Relaxed structures from a DFT study of Al on W's site paired with one W vacancy in Al5W (P6322)

They can include metastable forms and reference structures, such as a clean host or a free molecule. Learned potentials proposed many of the starting structures, and made any amorphous part.

A periodic cell (Al181W34), relaxed in r2SCAN:
215
Lattice="7.3038 -12.6506 0 -7.3038 -12.6506 0 0 0 -17.6674" pbc="T T T"
Al -1.616 -19.666 -17.664
Al 0.823 -18.293 -17.662
Al -1.647 -16.874 -17.658
Al 3.23 -16.871 -17.66
Al -4.05 -15.448 -17.658
Al 0.82 -15.445 -17.662
Al -1.609 -14.072 -17.66
Al 3.262 -14.077 -17.657
Al -4.081 -12.659 -17.655
Al 5.659 -12.648 -17.66
Al -6.483 -11.226 -17.66
Al 0.826 -9.846 -17.656
Al -4.046 -7.013 -17.664
Al -1.611 -5.647 -17.664
Al 3.25 -5.643 -17.663
Al -1.609 -2.794 -17.664
Al 0.798 -12.664 -17.642
Al -1.615 -11.23 -17.646
W -0.001 -22.49 -15.457
Al 0.001 -19.683 -15.461
W -2.435 -18.278 -15.458
W 2.434 -18.279 -15.459
Al 0.001 -16.872 -15.463
Al -2.435 -15.466 -15.46
Al 2.435 -15.466 -15.461
W -4.874 -14.06 -15.456
W 0 -14.063 -15.456
W 4.875 -14.059 -15.456
Al -2.437 -12.656 -15.462
Al 2.443 -12.654 -15.464
Al -4.868 -11.241 -15.464
Al 0.003 -11.246 -15.457
Al 4.87 -11.245 -15.461
W -2.436 -9.842 -15.464
W 2.441 -9.84 -15.458
Al -4.866 -8.441 -15.474
Al 0.001 -8.433 -15.476
Al 4.867 -8.435 -15.462
Al -2.433 -7.037 -15.467
Al 2.43 -7.032 -15.465
W 0.003 -5.625 -15.466
Al -2.43 -4.221 -15.463
Al 2.431 -4.219 -15.464
Al 0.003 -2.814 -15.463
Al 0 -0.003 -15.462
Al -0.795 -21.086 -13.255
Al 1.615 -19.668 -13.261
Al -0.825 -18.295 -13.256
Al -3.228 -16.871 -13.258
Al 1.646 -16.874 -13.263
Al -0.821 -15.45 -13.263
Al 4.049 -15.447 -13.263
Al -3.26 -14.076 -13.263
Al 1.617 -14.078 -13.264
Al -0.787 -12.656 -13.27
Al 4.082 -12.653 -13.258
Al -5.662 -12.648 -13.259
Al -3.254 -11.225 -13.263
Al 1.62 -11.23 -13.268
Al 6.481 -11.23 -13.256
Al -5.692 -9.859 -13.261
Al -0.821 -9.856 -13.27
Al 4.051 -9.857 -13.256
Al -3.222 -8.436 -13.264
Al 1.642 -8.437 -13.261
Al -0.82 -7.01 -13.271
Al 4.045 -7.013 -13.255
Al -3.251 -5.642 -13.264
Al 1.618 -5.644 -13.261
Al -0.786 -4.216 -13.26
Al 1.613 -2.795 -13.253
Al -0.818 -1.428 -13.257
Al -0.007 -22.489 -11.053
W 0 -19.684 -11.051
Al 2.442 -18.287 -11.058
Al 0.005 -16.879 -11.074
W -2.443 -15.466 -11.063
W 2.446 -15.477 -11.068
Al -4.872 -14.048 -11.053
Al -2.426 -12.653 -11.092
Al 2.439 -12.651 -11.079
Al 7.297 -12.653 -11.055
W -4.878 -11.245 -11.059
W 0.015 -11.246 -11.097
Al 2.435 -9.837 -11.058
Al -4.864 -8.441 -11.072
Al -0.002 -8.428 -11.082
W -2.427 -7.016 -11.066
Al 0.008 -5.619 -11.06
Al -2.429 -4.212 -11.069
Al 2.436 -4.218 -11.056
Al -2.433 -18.271 -11.047
Al 0.006 -14.067 -11.049
Al 4.865 -14.056 -11.046
W 4.867 -11.245 -11.044
Al -2.427 -9.844 -11.039
Al 4.865 -8.431 -11.049
W 2.433 -7.027 -11.041
W 0.001 -2.808 -11.037
Al 0.803 -23.878 -8.855
Al 0.775 -21.094 -8.856
Al 0.841 -18.324 -8.854
Al 3.241 -16.898 -8.859
Al 0.846 -15.467 -8.879
Al -4.053 -15.43 -8.855
Al -1.593 -14.105 -8.882
Al 0.788 -12.648 -8.889
Al -1.571 -11.252 -8.876
Al -4.023 -9.882 -8.859
Al 0.788 -9.846 -8.862
Al -1.646 -8.426 -8.874
Al -1.604 -5.623 -8.862
Al -1.619 -19.652 -8.84
Al -4.039 -18.274 -8.836
Al -1.618 -16.847 -8.841
Al 5.687 -15.436 -8.832
Al -6.476 -14.058 -8.83
Al 3.218 -14.079 -8.836
Al -4.067 -12.618 -8.845
Al 5.646 -12.644 -8.832
Al 3.252 -11.208 -8.847
Al 5.685 -9.846 -8.839
Al 3.221 -8.431 -8.834
Al -4.024 -7.053 -8.835
Al 0.832 -6.997 -8.843
Al 0.798 -4.203 -8.835
W 0.009 -22.485 -6.632
Al 2.36 -21.03 -6.613
Al -0.018 -19.683 -6.622
W -2.423 -18.254 -6.62
W 2.426 -18.273 -6.624
Al -4.869 -16.86 -6.625
Al 0.005 -16.945 -6.614
Al -2.465 -15.479 -6.619
Al 2.481 -15.501 -6.625
Al 0.015 -14.081 -6.62
W -4.826 -14.03 -6.629
W 4.844 -14.047 -6.622
Al 7.296 -12.651 -6.62
Al -2.461 -12.644 -6.602
Al 2.478 -12.608 -6.602
Al -4.921 -11.26 -6.618
Al 0.015 -11.203 -6.614
Al 4.868 -11.232 -6.623
W 2.396 -9.851 -6.634
Al 0.045 -8.399 -6.589
Al 4.861 -8.434 -6.62
Al -2.441 -6.952 -6.621
Al 2.442 -7.02 -6.626
W -0.005 -5.615 -6.65
Al -2.426 -4.203 -6.623
Al 0.004 -2.802 -6.624
Al -2.451 -9.787 -6.544
Al -0.812 -23.873 -4.413
Al -0.793 -21.091 -4.407
Al 1.6 -19.631 -4.384
Al -0.84 -18.299 -4.386
Al 4.029 -18.264 -4.392
Al -3.235 -16.881 -4.389
Al 1.612 -16.823 -4.411
Al -5.678 -15.44 -4.421
Al -0.841 -15.392 -4.371
Al 4.059 -15.437 -4.392
Al -3.22 -14.065 -4.393
Al 1.598 -14.06 -4.365
Al 6.481 -14.069 -4.417
Al -5.65 -12.657 -4.393
Al 4.077 -12.635 -4.398
Al -0.822 -12.482 -4.355
Al -3.279 -11.164 -4.356
Al 1.494 -11.186 -4.384
Al 4.016 -9.859 -4.413
Al -5.671 -9.844 -4.404
Al -3.215 -8.422 -4.359
Al 1.614 -8.437 -4.411
Al -0.831 -7.057 -4.419
Al 4.04 -7.021 -4.411
Al 1.607 -5.647 -4.42
Al -0.787 -4.237 -4.419
Al -2.343 -9.852 -2.288
Al -0.016 -8.506 -2.287
Al -0.003 -22.49 -2.203
W -0.007 -19.681 -2.195
Al -2.44 -18.284 -2.194
Al 2.427 -18.267 -2.193
Al -0.006 -16.864 -2.182
W -2.445 -15.477 -2.184
W 2.447 -15.469 -2.187
Al -4.867 -14.064 -2.196
Al 4.872 -14.052 -2.196
Al -0.011 -14.042 -2.214
Al -2.432 -12.636 -2.159
Al 2.43 -12.649 -2.179
Al 7.301 -12.649 -2.195
W -4.894 -11.26 -2.182
W 4.867 -11.243 -2.207
Al 2.417 -9.84 -2.204
Al -4.863 -8.441 -2.182
Al 4.864 -8.44 -2.203
W -2.438 -7.021 -2.196
W 2.446 -7.024 -2.201
Al -0.001 -5.648 -2.214
Al -2.426 -4.219 -2.186
Al 2.426 -4.221 -2.195
W -0.001 -2.814 -2.217
W 0.024 -11.279 -2.098
Al 0.794 -21.095 -0.001
Al 3.246 -11.227 -0.001
Al -4.02 -9.86 -0.024
Al 5.689 -9.857 0.001
Al -1.63 -8.447 -0.015
Al 3.227 -8.437 0.001
Al 0.805 -7.031 -0.028
Al 0.787 -4.227 -0.005
Al 0.82 -1.427 0.001

A periodic cell (Al181W34), relaxed in r2SCAN:
215
Lattice="7.3038 -12.6506 0 -7.3038 -12.6506 0 0 0 -17.6674" pbc="T T T"
Al 3.255 -19.654 -17.661
Al 3.225 -16.861 -17.657
Al 3.258 -14.077 -17.657
Al 0.789 -12.652 -17.656
Al -1.614 -11.226 -17.659
Al -4.056 -9.858 -17.664
Al 0.829 -9.857 -17.652
Al 0.828 -7.005 -17.665
Al -1.61 -5.639 -17.662
Al -1.607 -2.792 -17.659
W 0.002 -22.487 -15.465
Al -2.429 -21.073 -15.477
Al 2.424 -21.077 -15.468
Al -0.002 -19.672 -15.465
W -2.435 -18.269 -15.462
W 2.431 -18.263 -15.452
Al 0 -16.862 -15.467
Al 4.863 -16.856 -15.457
Al -2.441 -15.463 -15.473
W -4.875 -14.055 -15.464
W -0.01 -14.062 -15.476
W 4.865 -14.049 -15.457
Al -2.439 -12.654 -15.486
Al 2.435 -12.646 -15.469
Al -4.869 -11.241 -15.465
Al 4.878 -11.245 -15.474
W -2.45 -9.823 -15.489
W 2.449 -9.834 -15.47
Al -0.008 -8.426 -15.49
Al -2.441 -7.018 -15.47
Al 2.438 -7.025 -15.466
W -0.002 -5.62 -15.458
Al 2.429 -4.214 -15.462
Al -0.002 -2.806 -15.46
Al 0.002 -0.003 -15.464
Al 2.424 -15.447 -15.45
Al -0.006 -11.244 -15.429
Al -0.803 -23.879 -13.261
Al -0.786 -21.078 -13.261
Al -3.25 -19.65 -13.258
Al 1.613 -19.644 -13.256
Al -0.824 -18.277 -13.255
Al 4.044 -18.276 -13.255
Al -3.24 -16.871 -13.257
Al -0.838 -15.445 -13.268
Al -3.284 -14.101 -13.278
Al 6.478 -14.069 -13.254
Al -5.666 -12.65 -13.263
Al -0.798 -12.673 -13.271
Al 4.104 -12.635 -13.262
Al -3.245 -11.217 -13.269
Al 1.626 -11.192 -13.271
Al -5.689 -9.852 -13.264
Al -0.858 -9.848 -13.298
Al 4.087 -9.842 -13.287
Al -3.232 -8.425 -13.274
Al 1.644 -8.437 -13.269
Al -0.838 -6.981 -13.272
Al 1.61 -5.632 -13.26
Al -0.802 -4.197 -13.258
Al 1.6 -2.796 -13.255
Al 1.639 -16.846 -13.242
Al 4.031 -15.423 -13.248
Al 1.57 -14.033 -13.229
Al -0.006 -22.486 -11.058
Al -2.411 -21.05 -11.056
Al 2.423 -21.081 -11.069
W -0.001 -19.663 -11.054
Al 4.864 -16.863 -11.052
W -2.456 -15.447 -11.067
Al -2.565 -12.685 -11.073
W -4.905 -11.241 -11.068
W 4.877 -11.23 -11.067
Al 2.522 -9.754 -11.081
Al 0.023 -8.363 -11.067
W -2.42 -7.033 -11.072
W 2.44 -7.001 -11.057
Al 0.004 -5.598 -11.056
Al 2.446 -18.274 -11.047
Al -2.429 -18.244 -11.045
Al -4.872 -16.854 -11.045
Al -0.002 -16.853 -11.046
W 2.43 -15.436 -11.026
Al -0.023 -14.08 -10.998
Al -4.904 -14.042 -11.042
Al 4.861 -14.048 -11.033
Al 2.498 -12.65 -11.016
Al 7.286 -12.649 -11.049
Al 0.008 -11.266 -11.032
Al -2.496 -9.851 -11.033
W -0.015 -2.805 -11.032
Al 0.801 -23.896 -8.854
Al 0.768 -21.099 -8.867
Al 0.863 -18.337 -8.853
Al -1.579 -14.006 -8.858
Al 3.219 -11.206 -8.897
Al -4.076 -9.911 -8.855
Al 0.824 -9.871 -8.877
Al 5.679 -9.849 -8.851
Al -1.619 -8.492 -8.906
Al -1.598 -5.659 -8.86
Al -1.615 -19.625 -8.844
Al -4.025 -18.252 -8.84
Al 3.239 -16.903 -8.841
Al -1.618 -16.785 -8.818
Al 5.684 -15.454 -8.819
Al -4.051 -15.398 -8.846
Al 0.869 -15.441 -8.81
Al 3.225 -14.1 -8.768
Al 5.632 -12.653 -8.834
Al -4.033 -12.629 -8.75
W 0.848 -12.644 -8.786
Al -1.581 -11.327 -8.818
Al 3.222 -8.422 -8.835
Al -4.006 -7.088 -8.844
Al 0.864 -6.957 -8.849
Al 0.802 -4.201 -8.826
Al 0.804 -1.413 -8.827
Al -2.486 -15.399 -6.653
W 0.008 -22.499 -6.641
Al 2.355 -21.063 -6.623
Al -0.013 -19.693 -6.629
W 2.45 -18.325 -6.622
W -2.419 -18.249 -6.629
Al 0.024 -16.945 -6.645
Al 2.515 -15.562 -6.594
W -4.939 -14.097 -6.615
Al 0.041 -14.102 -6.627
W 4.874 -14.081 -6.599
Al 2.519 -12.665 -6.625
Al 7.287 -12.667 -6.624
Al -4.901 -11.328 -6.611
Al 0.009 -11.257 -6.623
Al 4.865 -11.255 -6.636
Al -2.462 -9.859 -6.613
W 2.396 -9.89 -6.642
Al 0.065 -8.419 -6.632
Al 4.87 -8.436 -6.629
Al -2.429 -7.005 -6.629
Al 2.454 -7.029 -6.63
W -0.007 -5.668 -6.629
Al -2.403 -4.245 -6.62
Al 2.432 -4.219 -6.631
Al 0.012 -2.824 -6.622
Al -3.217 -14.031 -4.493
Al -0.809 -23.885 -4.418
Al -0.784 -21.103 -4.415
Al -3.247 -19.663 -4.418
Al 1.596 -19.639 -4.395
Al -0.841 -18.3 -4.407
Al 4.046 -18.287 -4.393
Al -3.233 -16.856 -4.42
Al 1.632 -16.861 -4.405
Al 4.087 -15.463 -4.381
Al -0.854 -15.427 -4.399
Al 1.637 -14.094 -4.384
Al -5.66 -12.678 -4.4
Al 4.121 -12.667 -4.397
Al -0.822 -12.586 -4.402
Al -3.282 -11.254 -4.407
Al 1.591 -11.268 -4.395
Al -5.663 -9.868 -4.416
Al 4.044 -9.872 -4.427
Al 1.669 -8.454 -4.411
Al -3.231 -8.421 -4.375
Al -0.837 -7.056 -4.414
Al 1.613 -5.666 -4.421
Al -0.781 -4.24 -4.416
Al 1.626 -2.816 -4.413
Al -0.791 -1.436 -4.416
Al -0.837 -9.877 -4.335
Al 0.001 -22.494 -2.212
Al 2.426 -21.082 -2.181
W -0.005 -19.677 -2.21
Al -2.441 -18.276 -2.21
Al 2.434 -18.266 -2.195
Al -0.008 -16.861 -2.186
W -2.443 -15.468 -2.207
W 2.449 -15.464 -2.199
Al -4.85 -14.064 -2.213
Al 4.884 -14.059 -2.191
Al -0.006 -14.043 -2.232
Al -2.44 -12.651 -2.194
Al 2.443 -12.658 -2.174
W -4.882 -11.253 -2.192
W 0.013 -11.237 -2.154
W 4.869 -11.248 -2.212
Al -2.452 -9.854 -2.211
Al 2.44 -9.846 -2.204
Al 0.011 -8.437 -2.17
Al 4.87 -8.439 -2.211
W -2.434 -7.026 -2.193
W 2.438 -7.034 -2.212
Al 0.004 -5.632 -2.207
Al -2.424 -4.225 -2.187
Al 2.433 -4.227 -2.211
W 0.007 -2.817 -2.212
Al 0.001 -0.003 -2.205
Al 0.815 -23.879 -0.001
Al -1.612 -22.506 -0.007
Al 0.781 -21.086 -0.005
Al -1.616 -19.655 -0.009
Al 0.823 -18.287 -0.001
Al -1.65 -16.865 -0.001
Al -4.053 -15.445 -0.003
Al 0.824 -15.437 -0.004
Al -6.478 -14.074 -0.005
Al -1.612 -14.073 -0.011
Al -4.081 -12.652 0
Al 5.662 -12.649 0.001
Al 3.257 -11.227 0
Al -1.651 -8.437 -0.004
Al 3.23 -8.432 -0.006
Al 3.256 -5.639 -0.003
Al 0.79 -4.215 0.002

A periodic cell (Al181W34), relaxed in r2SCAN:
215
Lattice="7.3038 -12.6506 0 -7.3038 -12.6506 0 0 0 -17.6674" pbc="T T T"
Al -1.652 -16.877 -17.662
Al 0.824 -15.451 -17.664
Al -4.051 -15.446 -17.659
Al 3.263 -14.078 -17.664
Al -4.082 -12.651 -17.666
Al 0.79 -12.655 -17.658
Al 5.67 -12.653 -17.664
Al -1.615 -11.223 -17.659
Al 0.824 -7.014 -17.66
Al 3.251 -5.645 -17.654
Al 0.79 -4.218 -17.659
Al 0.825 -1.428 -17.662
W -0.006 -22.493 -15.459
Al 2.418 -21.088 -15.478
Al -0.011 -19.684 -15.461
W 2.429 -18.275 -15.464
Al -0.005 -16.881 -15.468
Al -2.44 -15.473 -15.465
Al 2.431 -15.465 -15.465
W -4.868 -14.06 -15.453
W -0.006 -14.075 -15.485
W 4.872 -14.062 -15.463
Al -2.439 -12.661 -15.491
Al 2.441 -12.654 -15.488
Al -4.874 -11.243 -15.464
Al 4.874 -11.249 -15.471
W -2.448 -9.831 -15.471
W 2.444 -9.847 -15.479
Al -0.006 -8.437 -15.481
Al 4.862 -8.436 -15.466
Al -2.442 -7.023 -15.48
W -0.005 -5.634 -15.454
Al -2.433 -4.217 -15.464
Al 2.428 -4.231 -15.454
Al 0 -2.817 -15.458
Al 0.003 -0.004 -15.46
W -2.443 -18.282 -15.449
Al 0.001 -11.25 -15.438
Al 2.428 -7.046 -15.448
Al 1.592 -22.508 -13.254
Al 1.595 -19.661 -13.261
Al -0.843 -18.299 -13.252
Al 4.028 -18.268 -13.263
Al 1.632 -16.866 -13.267
Al -0.825 -15.453 -13.268
Al 4.048 -15.446 -13.266
Al -3.273 -14.101 -13.267
Al 1.601 -14.067 -13.269
Al -5.666 -12.657 -13.255
Al -0.787 -12.684 -13.298
Al 4.112 -12.663 -13.278
Al -3.258 -11.225 -13.268
Al 1.636 -11.223 -13.287
Al 6.487 -11.238 -13.253
Al -0.869 -9.86 -13.285
Al 4.056 -9.869 -13.266
Al -3.271 -8.402 -13.293
Al -0.861 -6.989 -13.269
Al -0.794 -4.22 -13.255
Al 1.603 -2.813 -13.252
Al -0.811 -1.433 -13.257
Al -0.814 -21.095 -13.245
Al -3.236 -16.878 -13.25
Al 1.625 -8.49 -13.238
Al 4.028 -7.029 -13.233
Al 1.603 -5.667 -13.242
Al 2.38 -21.078 -11.055
W -0.027 -19.689 -11.05
Al 2.42 -18.28 -11.06
Al -0.004 -16.881 -11.067
W 2.447 -15.489 -11.072
W -2.437 -15.447 -11.065
Al -2.507 -12.669 -11.059
Al 2.525 -12.721 -11.075
W -4.895 -11.256 -11.051
W 4.858 -11.272 -11.061
Al 0.005 -11.219 -11.067
Al -2.567 -9.791 -11.09
W -2.472 -7.014 -11.079
Al -2.432 -4.223 -11.059
Al -0.039 -22.499 -11.039
Al -2.448 -18.27 -11.04
Al -4.891 -14.066 -11.05
Al 0.044 -14.101 -11.032
Al 4.883 -14.086 -11.048
Al 7.291 -12.656 -11.042
Al 2.476 -9.844 -11.013
Al -0.068 -8.359 -11.044
Al 4.836 -8.445 -11.017
W 2.395 -7.065 -11.011
Al -0.014 -5.624 -11.034
Al 2.432 -4.23 -11.045
W 0.001 -2.823 -11.03
Al 0.831 -18.31 -8.863
Al 3.254 -16.904 -8.868
Al 0.877 -15.454 -8.858
Al -4.039 -15.427 -8.853
Al -1.567 -14.021 -8.896
Al -1.594 -11.214 -8.869
W 0.725 -9.742 -8.915
Al -1.663 -8.456 -8.913
Al -4.056 -7.03 -8.851
Al 0.779 -23.874 -8.835
Al 0.756 -21.104 -8.841
Al -1.613 -19.62 -8.84
Al -4.033 -18.286 -8.83
Al -1.607 -16.805 -8.841
Al 3.236 -14.094 -8.825
Al 5.612 -12.66 -8.836
Al -4.138 -12.641 -8.839
Al 0.867 -12.535 -8.827
Al 3.14 -11.145 -8.809
Al -4.057 -9.863 -8.836
Al 5.59 -9.866 -8.806
Al 0.846 -7.01 -8.764
Al -1.608 -5.652 -8.838
Al 0.8 -4.214 -8.818
Al -1.613 -2.808 -8.822
Al 0.805 -1.417 -8.821
Al 3.121 -8.451 -8.718
Al 0.118 -11.13 -6.663
W -2.381 -9.837 -6.654
Al 0.021 -8.369 -6.658
W -0.006 -22.488 -6.626
Al -2.404 -21.046 -6.616
Al 0.01 -19.692 -6.625
W 2.435 -18.269 -6.642
W -2.399 -18.237 -6.621
Al 0.009 -16.952 -6.615
Al -4.862 -16.836 -6.619
Al -2.463 -15.477 -6.624
Al 2.504 -15.508 -6.616
Al 0.03 -14.069 -6.608
W 4.868 -14.075 -6.606
W -4.828 -14.036 -6.627
Al 2.517 -12.674 -6.584
Al -2.449 -12.587 -6.628
Al 7.301 -12.645 -6.625
Al 4.877 -11.265 -6.629
Al -4.871 -11.227 -6.628
Al -4.861 -8.433 -6.63
Al -2.411 -7.032 -6.642
Al 2.465 -6.927 -6.587
W 0.008 -5.587 -6.601
Al -2.417 -4.223 -6.621
Al 0.007 -2.794 -6.619
Al -0.804 -23.873 -4.402
Al -0.772 -21.098 -4.401
Al 1.625 -19.655 -4.415
Al -0.84 -18.328 -4.389
Al -3.231 -16.887 -4.388
Al 1.628 -16.859 -4.406
Al -0.836 -15.466 -4.379
Al -5.675 -15.431 -4.417
Al 4.071 -15.442 -4.385
Al -3.208 -14.064 -4.418
Al 1.613 -14.113 -4.36
Al -5.635 -12.636 -4.422
Al -0.76 -12.628 -4.36
Al 4.094 -12.614 -4.402
Al -3.238 -11.188 -4.416
Al 1.603 -11.243 -4.408
Al 4.015 -9.902 -4.444
Al -5.681 -9.845 -4.416
Al -0.753 -9.847 -4.422
Al 1.693 -8.452 -4.437
Al -3.203 -8.429 -4.43
Al 4.029 -7.053 -4.418
Al -0.816 -6.983 -4.414
Al -3.252 -5.633 -4.423
Al 1.611 -5.616 -4.383
Al -0.794 -4.194 -4.412
Al -0.81 -1.407 -4.413
Al 0.012 -22.491 -2.203
W 0.004 -19.688 -2.202
Al -2.441 -18.288 -2.195
Al 2.44 -18.273 -2.211
Al -4.866 -16.86 -2.185
Al -0.002 -16.881 -2.18
W -2.438 -15.464 -2.192
W 2.45 -15.466 -2.188
Al -4.858 -14.051 -2.208
Al 0.003 -14.063 -2.208
Al 4.882 -14.049 -2.195
Al -7.287 -12.65 -2.203
Al -2.432 -12.641 -2.182
Al 2.437 -12.649 -2.175
W -4.858 -11.244 -2.213
W -0.005 -11.243 -2.159
W 4.892 -11.249 -2.188
Al -2.42 -9.832 -2.211
Al 2.441 -9.845 -2.24
Al 4.868 -8.452 -2.204
Al -4.858 -8.435 -2.212
Al 0.023 -8.427 -2.201
W -2.424 -7.027 -2.216
W 2.434 -7.016 -2.191
Al -0.001 -5.619 -2.193
Al -2.431 -4.222 -2.199
W 0.006 -2.808 -2.211
Al -1.608 -22.508 0.001
Al 0.791 -21.088 -0.005
Al -1.619 -19.667 -0.001
Al 0.829 -18.3 -0.004
Al 3.229 -16.874 0.001
Al -1.611 -14.082 -0.001
Al -6.479 -11.227 -0.002
Al 3.26 -11.224 -0.006
Al -4.045 -9.856 -0.009
Al 0.829 -9.859 0.001
Al -1.639 -8.438 -0.011
Al 3.226 -8.436 -0.004
Al -4.046 -7.012 -0.008
Al -1.612 -5.644 0.001
Al -1.609 -2.796 0.001

A periodic cell (Al181W34), relaxed in r2SCAN:
215
Lattice="7.3038 -12.6506 0 -7.3038 -12.6506 0 0 0 -17.6674" pbc="T T T"
Al 0.814 -23.878 -17.665
Al 3.256 -19.653 -17.66
Al -1.651 -16.871 -17.666
Al 3.223 -16.861 -17.656
Al -4.055 -15.449 -17.664
Al 3.251 -14.074 -17.658
Al -4.086 -12.653 -17.66
Al 0.787 -12.653 -17.662
Al 5.656 -12.649 -17.662
Al -1.613 -11.223 -17.655
Al -4.054 -9.857 -17.661
Al 0.827 -9.859 -17.657
Al 0.825 -7.009 -17.665
Al -1.612 -5.639 -17.66
Al 0.785 -4.217 -17.661
Al -1.612 -2.791 -17.656
Al 0.818 -1.426 -17.663
W 0.001 -22.486 -15.463
Al -2.431 -21.073 -15.475
Al 2.427 -21.075 -15.465
Al 0 -19.672 -15.463
W -2.434 -18.269 -15.459
W 2.43 -18.264 -15.454
Al 0.002 -16.864 -15.466
Al 4.861 -16.854 -15.454
Al -2.439 -15.464 -15.472
W -4.873 -14.056 -15.459
W -0.012 -14.064 -15.483
W 4.86 -14.045 -15.452
Al -2.437 -12.655 -15.487
Al 2.43 -12.64 -15.472
Al -4.87 -11.239 -15.463
Al 4.874 -11.242 -15.475
W -2.449 -9.823 -15.485
W 2.444 -9.836 -15.466
Al -0.009 -8.428 -15.486
Al -2.441 -7.017 -15.466
Al 2.436 -7.029 -15.463
W -0.003 -5.621 -15.456
Al 2.43 -4.219 -15.46
Al -0.005 -2.809 -15.457
Al 0 -0.001 -15.461
Al 2.422 -15.446 -15.449
Al -0.006 -11.243 -15.432
Al -0.797 -23.875 -13.261
Al -0.784 -21.076 -13.26
Al -3.252 -19.652 -13.256
Al 1.62 -19.639 -13.254
Al -0.821 -18.277 -13.253
Al 4.043 -18.272 -13.256
Al -3.236 -16.872 -13.255
Al -0.835 -15.443 -13.268
Al -3.28 -14.1 -13.276
Al 6.482 -14.07 -13.253
Al -5.66 -12.651 -13.261
Al -0.79 -12.672 -13.284
Al 4.109 -12.629 -13.262
Al -3.244 -11.216 -13.273
Al 1.604 -11.188 -13.258
Al -0.853 -9.853 -13.287
Al -5.684 -9.85 -13.264
Al 4.083 -9.838 -13.285
Al -3.225 -8.423 -13.265
Al 1.639 -8.44 -13.261
Al -0.836 -6.982 -13.269
Al 1.61 -5.638 -13.258
Al -0.801 -4.2 -13.254
Al 1.601 -2.802 -13.256
Al 1.641 -16.84 -13.241
Al 4.032 -15.422 -13.244
Al 1.571 -14.03 -13.236
Al 0.005 -22.479 -11.06
Al 2.43 -21.071 -11.069
Al -2.405 -21.049 -11.053
W 0.008 -19.66 -11.055
Al 4.866 -16.858 -11.05
W -2.45 -15.453 -11.072
Al -2.547 -12.683 -11.087
Al 7.302 -12.647 -11.056
W -4.878 -11.246 -11.067
W 4.898 -11.221 -11.071
Al 2.528 -9.757 -11.078
Al 0.007 -8.367 -11.05
W -2.422 -7.006 -11.077
W 2.435 -7.009 -11.05
Al 0.005 -5.6 -11.053
Al 2.445 -18.261 -11.048
Al -2.425 -18.245 -11.041
Al -4.868 -16.863 -11.048
Al -0.002 -16.853 -11.043
W 2.427 -15.416 -11.013
Al -4.901 -14.064 -11.049
Al -0.02 -14.083 -11.011
Al 4.876 -14.043 -11.031
Al 2.529 -12.64 -11.027
Al -0.046 -11.294 -10.957
Al -2.49 -9.836 -11.024
W -0.01 -2.807 -11.029
Al 0.799 -23.882 -8.866
Al -1.621 -22.491 -8.851
Al 0.781 -21.092 -8.866
Al 0.856 -18.329 -8.85
Al -1.547 -13.887 -8.883
Al 3.25 -11.201 -8.902
Al -4.024 -9.902 -8.874
Al 0.775 -9.936 -8.852
Al -1.646 -8.515 -8.903
Al -1.595 -5.667 -8.858
Al -1.613 -19.624 -8.845
Al -4.023 -18.261 -8.836
Al 3.242 -16.895 -8.838
Al -1.612 -16.762 -8.823
Al -4.038 -15.407 -8.846
Al 0.865 -15.435 -8.808
Al -6.479 -14.067 -8.821
Al 3.256 -14.1 -8.76
W 0.972 -12.676 -8.831
Al -4.066 -12.639 -8.842
Al 5.657 -12.65 -8.834
Al 3.209 -8.435 -8.836
Al -4.008 -7.066 -8.844
Al 0.854 -6.98 -8.842
Al 0.807 -4.21 -8.823
Al -1.608 -2.804 -8.816
Al 0.02 -14.086 -6.663
Al -2.514 -12.674 -6.651
Al -0.052 -11.315 -6.729
Al -2.462 -9.851 -6.655
W 2.411 -9.889 -6.653
W 0.012 -22.494 -6.643
Al 2.359 -21.044 -6.625
Al -0.016 -19.689 -6.629
W -2.419 -18.251 -6.63
W 2.44 -18.307 -6.621
Al 0.026 -16.938 -6.642
Al 2.524 -15.548 -6.589
Al -2.47 -15.447 -6.644
W -4.881 -14.06 -6.595
W 4.902 -14.083 -6.595
Al 2.533 -12.672 -6.63
Al -4.929 -11.28 -6.626
Al 4.877 -11.256 -6.638
Al 0.054 -8.441 -6.644
Al 4.865 -8.439 -6.635
Al -2.436 -6.992 -6.632
Al 2.453 -7.036 -6.631
W 0.003 -5.667 -6.627
Al -2.399 -4.241 -6.623
Al 2.435 -4.222 -6.627
Al 0.017 -2.825 -6.62
Al -0.003 -0.013 -6.62
Al -0.811 -23.882 -4.418
Al -0.789 -21.101 -4.417
Al 1.595 -19.637 -4.395
Al -0.841 -18.305 -4.404
Al 4.042 -18.285 -4.396
Al -3.237 -16.878 -4.408
Al 1.629 -16.855 -4.407
Al 4.088 -15.461 -4.381
Al -0.851 -15.439 -4.392
Al -3.244 -14.082 -4.404
Al 1.618 -14.1 -4.397
Al -5.666 -12.668 -4.386
Al 4.119 -12.665 -4.403
Al -0.822 -12.601 -4.4
Al 1.565 -11.273 -4.438
Al -3.29 -11.207 -4.362
Al -5.669 -9.852 -4.411
Al -0.827 -9.881 -4.357
Al 4.04 -9.878 -4.431
Al 1.666 -8.463 -4.423
Al -3.228 -8.42 -4.387
Al -0.835 -7.055 -4.421
Al 4.054 -7.021 -4.421
Al 1.614 -5.671 -4.422
Al -0.782 -4.238 -4.417
Al 1.623 -2.814 -4.409
Al -0.792 -1.435 -4.409
Al -0.001 -22.493 -2.211
Al 2.428 -21.079 -2.179
W -0.007 -19.68 -2.208
Al -2.443 -18.284 -2.206
Al 2.433 -18.266 -2.195
Al -0.01 -16.868 -2.183
W -2.448 -15.475 -2.195
W 2.445 -15.463 -2.2
Al -4.871 -14.069 -2.193
Al 4.878 -14.058 -2.189
Al -0.009 -14.049 -2.231
Al 2.436 -12.657 -2.191
Al 7.299 -12.652 -2.196
Al -2.44 -12.647 -2.169
W -4.884 -11.254 -2.184
W 4.867 -11.252 -2.212
W 0.005 -11.245 -2.159
Al 2.433 -9.855 -2.215
Al -2.443 -9.839 -2.207
Al 0.008 -8.442 -2.179
Al 4.865 -8.444 -2.213
W -2.435 -7.025 -2.193
W 2.432 -7.04 -2.216
Al 0 -5.636 -2.207
Al -2.427 -4.225 -2.184
Al 2.427 -4.232 -2.203
W 0.001 -2.821 -2.207
Al 0.782 -21.087 -0.005
Al -1.616 -19.66 -0.007
Al 0.823 -18.289 0
Al 0.823 -15.441 -0.003
Al -1.612 -14.078 -0.006
Al 3.253 -11.227 -0.005
Al 5.69 -9.857 -0.007
Al -1.649 -8.432 -0.001
Al 3.225 -8.438 -0.008
Al 3.255 -5.646 -0.001
